Relaxed structures: MgSe/CdS on InP(001)

Each layer is strained to the substrate's lattice, and an alloy is one quasirandom cell.

A superlattice of the two layers (Cd6Mg6S6Se6), relaxed in r2SCAN:
24
Lattice="4.1613 0 0 0 4.1613 0 0 0 35.4883" pbc="T T T"
Mg 0 0 0.778
Se 2.081 0 2.265
Mg 2.081 2.081 3.756
Se 0 2.081 5.254
Mg 0 0 6.748
Se 2.081 0 8.244
Mg 2.08 2.081 9.738
Se 0 2.081 11.233
Mg 0 0 12.727
Se 2.081 0 14.221
Mg 2.081 2.081 15.715
Se 0 2.081 17.192
Cd 0 0 18.816
S 2.081 0 20.286
Cd 2.081 2.08 21.752
S 0 2.08 23.218
Cd 0 0 24.682
S 2.081 0 26.148
Cd 2.081 2.081 27.612
S 0 2.081 29.078
Cd 0 0 30.543
S 2.081 0 32.01
Cd 2.081 2.081 33.477
S 0 2.081 34.955
